Relaxed point defects in NbRe (Cmmm)

Each is one defect in a periodic cell, named by the atoms that it adds and removes. Nearby atoms may have rearranged, and its site needn't be the most stable one. Unless it was free, the lattice is the bulk crystal's, which may come from another functional.

Sr in place of one Nb atom (Nb23Re24Sr), relaxed in r2SCAN:
48
Lattice="9.5295 0 0 3.1765 0 -8.9887 0 9.0396 -4.4943" pbc="T T T"
Re 4.766 4.524 -11.233
Re 7.947 4.523 -11.234
Re 11.127 4.521 -11.235
Re 3.184 6.762 -11.197
Re 6.36 6.777 -11.227
Re 9.531 6.772 -11.233
Sr 3.181 0.003 -8.987
Nb 6.382 0.004 -8.983
Nb 4.794 2.305 -8.986
Nb 7.946 2.268 -8.99
Nb 11.1 2.304 -8.985
Nb 3.184 4.517 -8.982
Nb 6.358 4.519 -8.987
Nb 9.535 4.515 -8.991
Nb 4.772 6.766 -8.969
Nb 7.944 6.763 -9.005
Nb 11.124 6.758 -8.986
Re 9.532 6.762 -6.781
Re 4.82 0.004 -6.667
Re 7.949 0.002 -6.739
Re 11.069 0.002 -6.662
Re 3.185 2.285 -6.699
Re 6.36 2.271 -6.734
Re 9.532 2.27 -6.743
Re 1.593 4.523 -6.74
Re 4.771 4.529 -6.732
Re 7.946 4.517 -6.747
Re 3.184 6.775 -6.737
Re 6.357 6.775 -6.745
Nb 3.182 0.002 -4.479
Nb 6.359 0.003 -4.492
Nb 9.535 0.004 -4.506
Nb 1.592 2.287 -4.494
Nb 4.772 2.282 -4.474
Nb 7.945 2.28 -4.51
Nb 3.182 4.53 -4.488
Nb 6.359 4.526 -4.492
Nb 9.533 4.529 -4.497
Nb 1.616 6.741 -4.495
Nb 7.922 6.74 -4.493
Nb 4.77 6.777 -4.49
Re 1.647 0.004 -2.323
Re 7.896 0.002 -2.319
Re 6.358 2.269 -2.252
Re 9.532 2.283 -2.282
Re 4.767 0.003 -2.246
Re 3.185 2.273 -2.246
Nb 6.334 0.002 -0.002

Sr in place of one Re atom (Nb24Re23Sr), relaxed in r2SCAN:
48
Lattice="9.5295 0 0 3.1765 0 -8.9887 0 9.0396 -4.4943" pbc="T T T"
Re 7.936 4.531 -11.23
Re 11.124 4.528 -11.238
Re 3.101 6.679 -11.236
Re 6.43 6.681 -11.239
Re 9.53 6.777 -11.233
Re 11.065 9.036 -11.24
Nb 4.764 2.292 -9
Nb 7.95 2.271 -9
Nb 11.109 2.264 -9.006
Nb 3.17 4.517 -8.99
Nb 6.359 4.523 -8.987
Nb 9.529 4.52 -8.989
Nb 4.765 6.748 -8.978
Nb 7.95 6.776 -8.971
Nb 11.109 6.769 -8.977
Nb 3.117 9.038 -8.924
Nb 6.413 9.038 -8.947
Re 9.531 6.783 -6.753
Sr 4.765 0 -6.742
Re 7.994 0.004 -6.738
Re 9.529 2.263 -6.744
Re 3.1 2.358 -6.739
Re 6.429 2.361 -6.741
Re 1.594 4.509 -6.747
Re 4.766 4.529 -6.738
Re 7.935 4.512 -6.74
Re 3.176 6.758 -6.741
Re 6.352 6.774 -6.73
Nb 9.53 0.001 -4.486
Nb 1.579 2.261 -4.488
Nb 4.767 2.3 -4.477
Nb 7.945 2.266 -4.477
Nb 3.176 4.52 -4.494
Nb 6.357 4.538 -4.477
Nb 9.525 4.501 -4.511
Nb 1.586 6.739 -4.511
Nb 4.774 6.779 -4.5
Nb 7.938 6.773 -4.512
Nb 6.352 9.038 -4.503
Re 1.589 0 -2.257
Re 9.531 2.265 -2.259
Re 1.587 4.51 -2.25
Re 4.764 0 -2.237
Re 7.941 0 -2.247
Re 3.177 2.281 -2.248
Re 6.351 2.256 -2.235
Nb 3.236 0.001 -0.064
Nb 9.469 0.001 -0.042
